Relaxed point defects in AlLiO2 (I41/amd)

Each is one defect in a periodic cell, named by the atoms that it adds and removes. Nearby atoms may have rearranged, and its site needn't be the most stable one. Unless it was free, the lattice is the bulk crystal's, which may come from another functional.

One O vacancy (Al32Li32O63, charge +2), loosely relaxed in r2SCAN:
127
Lattice="7.7319 7.7319 0 -7.7319 7.7319 0 0 7.7319 8.3025" pbc="T T T"
Al -3.867 3.866 -0.001
Al 3.866 3.867 0.001
Li -5.813 9.652 0.014
Li 5.814 9.651 0.024
Li -1.917 13.547 0.021
Li 1.918 13.546 0.023
O -3.874 5.795 0.193
O 0 5.827 0.17
O 3.876 5.796 0.193
O 0.001 9.639 0.171
O -3.875 9.67 0.193
O 3.875 9.67 0.194
O 0.001 1.725 0.388
O 0 13.744 0.388
O 0 3.933 1.839
O 0 11.529 1.839
O -3.869 7.733 1.866
O 0 7.731 1.872
O 3.87 7.733 1.867
O -3.866 11.599 1.875
O 3.866 11.599 1.874
Al 0.002 2.185 2.138
Li -1.957 3.895 2.073
Li 1.958 3.895 2.071
Al -3.853 5.801 2.063
Al 0.001 5.839 2.075
Al 3.855 5.8 2.063
Li -5.703 7.732 2.085
Li -1.938 7.733 2.071
Li 1.938 7.733 2.07
Li 5.701 7.733 2.106
Al 0.001 9.624 2.076
Al -3.854 9.666 2.063
Al 3.855 9.665 2.063
Li -1.958 11.57 2.072
Li 1.958 11.57 2.074
Al 0 13.277 2.137
O -1.933 5.805 2.259
O 1.934 5.805 2.258
O -5.847 9.64 2.277
O 5.85 9.64 2.278
O -1.932 9.66 2.258
O 1.934 9.66 2.259
O -1.883 13.557 2.278
O 1.884 13.556 2.277
O -3.876 9.667 3.933
O 3.875 9.667 3.933
O -3.857 13.53 3.933
O 3.857 13.53 3.932
O 0 13.555 3.942
O -0.001 17.374 3.943
O 0 5.8 3.954
O -0.001 9.666 3.955
Al -1.947 5.804 4.133
Al 1.946 5.803 4.132
Li -3.868 7.733 4.133
Li 3.868 7.733 4.135
Al -1.948 9.664 4.132
Al 1.946 9.663 4.133
Li -3.866 11.598 4.139
Li 3.866 11.599 4.139
Li 0.001 7.733 4.165
Al -5.784 9.66 4.164
Al 5.782 9.661 4.164
Al -1.95 13.535 4.164
Al 1.949 13.537 4.163
O -1.949 7.734 4.319
O 1.95 7.733 4.319
O -5.8 11.595 4.338
O -1.931 11.603 4.339
Li 0 11.578 4.278
O 1.932 11.603 4.338
O 5.801 11.595 4.338
O -1.929 15.464 4.345
O 1.93 15.464 4.345
Li 0.001 19.351 4.277
Li 0 15.464 4.419
Li 0 5.801 6.027
O -1.939 9.661 6.012
Li 0 9.664 6.029
O 1.939 9.661 6.014
O -5.793 13.536 6.012
O -1.931 13.525 6.034
O 1.931 13.525 6.033
O 5.793 13.536 6.013
O -1.931 17.403 6.033
O 1.931 17.403 6.034
Al -1.973 7.733 6.185
Al -5.783 11.611 6.222
Al -1.947 11.585 6.223
Al 1.949 11.587 6.222
Al 5.786 11.612 6.222
Li -3.864 13.527 6.242
Li 3.864 13.528 6.24
Al -5.758 15.463 6.185
Al -1.948 15.464 6.232
Al 1.95 15.464 6.233
Li -3.864 17.401 6.241
Li 3.864 17.401 6.241
O 0.001 7.732 6.312
Li 0 13.533 6.264
Li 0 17.396 6.265
O -3.865 11.598 6.433
O 0.001 11.572 6.416
O 3.867 11.599 6.433
O -3.862 15.464 6.416
O 0.001 15.464 6.406
O 3.863 15.464 6.415
O 0.001 19.357 6.417
Al -0.002 7.734 8.087
O -1.903 11.582 8.108
O 1.903 11.583 8.107
O -5.814 15.464 8.08
O -1.938 15.465 8.1
O 1.938 15.464 8.1
O 5.813 15.465 8.079
O -1.903 19.347 8.108
O 1.902 19.346 8.107
Al 0 11.697 8.267
Li -1.944 13.541 8.297
Li 1.945 13.541 8.297
Al -3.863 15.464 8.291
Al 0 15.465 8.289
Al 3.864 15.465 8.291
Li -1.944 17.388 8.298
Li 1.945 17.388 8.297
Al -0.001 19.233 8.268

One O vacancy (Al32Li32O63, charge -2), loosely relaxed in r2SCAN:
127
Lattice="7.7319 7.7319 0 -7.7319 7.7319 0 0 7.7319 8.3025" pbc="T T T"
Li -1.897 1.951 0.01
Al -3.891 7.733 0.01
Al 3.887 7.733 0.01
Li 1.894 13.516 0.012
O -3.872 5.804 0.198
O 0 5.826 0.2
O 3.872 5.805 0.198
O 0 9.637 0.2
O -3.873 9.661 0.198
O 3.871 9.663 0.198
Al 0 15.47 0.415
O 0 3.908 1.858
O -3.862 7.733 1.89
O -0.001 7.733 1.873
O 3.86 7.731 1.89
O -3.866 11.598 1.869
O -0.001 11.557 1.86
O 3.866 11.598 1.869
Al 0.005 1.988 1.977
Al -0.004 13.48 1.97
Li -1.939 3.885 2.07
Li 1.939 3.885 2.068
Al 0 5.811 2.082
Li -1.936 7.733 2.085
Li 1.934 7.732 2.085
Al -3.862 9.67 2.088
Al 0.001 9.656 2.083
Al 3.862 9.668 2.089
Li -1.94 11.581 2.068
Li 1.938 11.581 2.07
Al -3.869 13.527 2.088
Al 3.87 13.527 2.088
Li -1.844 15.468 2.05
Li 1.844 15.462 2.053
O -1.934 5.81 2.283
O 1.933 5.81 2.282
O -5.708 9.741 2.303
O -1.933 9.655 2.282
O 1.934 9.655 2.282
O 5.708 9.74 2.302
O -2.022 13.458 2.301
O 2.024 13.458 2.301
O 0 5.804 3.95
Li -0.001 15.465 3.888
O -3.838 9.66 3.986
O -0.001 9.661 3.95
O 3.836 9.66 3.987
O -3.895 13.537 3.986
O -0.001 13.493 3.991
O 3.894 13.537 3.987
O -0.001 17.438 3.992
Al -5.805 9.675 4.135
Al 5.805 9.674 4.134
Al -1.928 13.524 4.134
Al 1.925 13.525 4.133
Li 0 7.733 4.248
Al -1.925 9.659 4.174
Al 1.922 9.657 4.174
Li -3.866 11.599 4.162
Li -0.001 11.592 4.196
Li 3.866 11.599 4.158
Al -5.809 13.539 4.174
Al 5.808 13.541 4.175
Li -3.875 15.464 4.171
Li 3.876 15.465 4.172
Li 0 19.339 4.199
O -1.926 15.465 4.324
O 1.925 15.466 4.322
O -1.919 7.734 4.375
O 1.919 7.732 4.375
O -5.792 11.609 4.354
O -1.94 11.59 4.353
O 1.939 11.589 4.353
O 5.792 11.609 4.354
O -1.922 9.677 6.046
O 1.921 9.678 6.047
O -5.811 13.52 6.046
O 5.81 13.518 6.047
O -1.952 13.55 6.016
O 1.951 13.551 6.015
O -1.952 17.379 6.016
O 1.951 17.379 6.017
Li -0.001 13.568 6.067
Li -0.001 17.361 6.07
Li -3.849 9.657 6.211
Li 3.848 9.657 6.203
Al -1.93 11.611 6.22
Al 1.93 11.613 6.22
Li -3.884 13.54 6.21
Li 3.883 13.54 6.204
Al -1.938 15.465 6.21
Al 1.938 15.465 6.21
Al -1.929 19.316 6.222
Al 1.931 19.318 6.221
Al -1.862 7.733 6.28
Al 1.863 7.732 6.28
O 0 7.733 6.441
Li -0.002 9.673 6.382
O -3.866 11.599 6.41
O 3.866 11.599 6.409
O 0 11.687 6.362
O -3.887 15.465 6.433
O 0 15.465 6.429
O 3.889 15.465 6.432
O 0.001 19.243 6.363
Li 0 21.256 6.387
O -1.957 11.652 8.087
O 1.955 11.652 8.086
O -1.941 15.465 8.097
O 1.939 15.465 8.096
O -1.958 19.276 8.087
O 1.954 19.278 8.087
O -5.8 15.465 8.154
O 5.796 15.465 8.155
Li 1.896 9.683 8.298
O -0.001 9.882 8.265
Al -3.868 11.599 8.295
Al 3.865 11.599 8.296
Al -0.001 11.672 8.253
Li -1.949 13.552 8.279
Li 1.949 13.552 8.278
Al -0.001 15.464 8.291
Li -1.949 17.377 8.28
Li 1.948 17.377 8.28
Al -0.002 19.254 8.255
O -0.003 21.043 8.269
Li -1.897 21.247 8.3
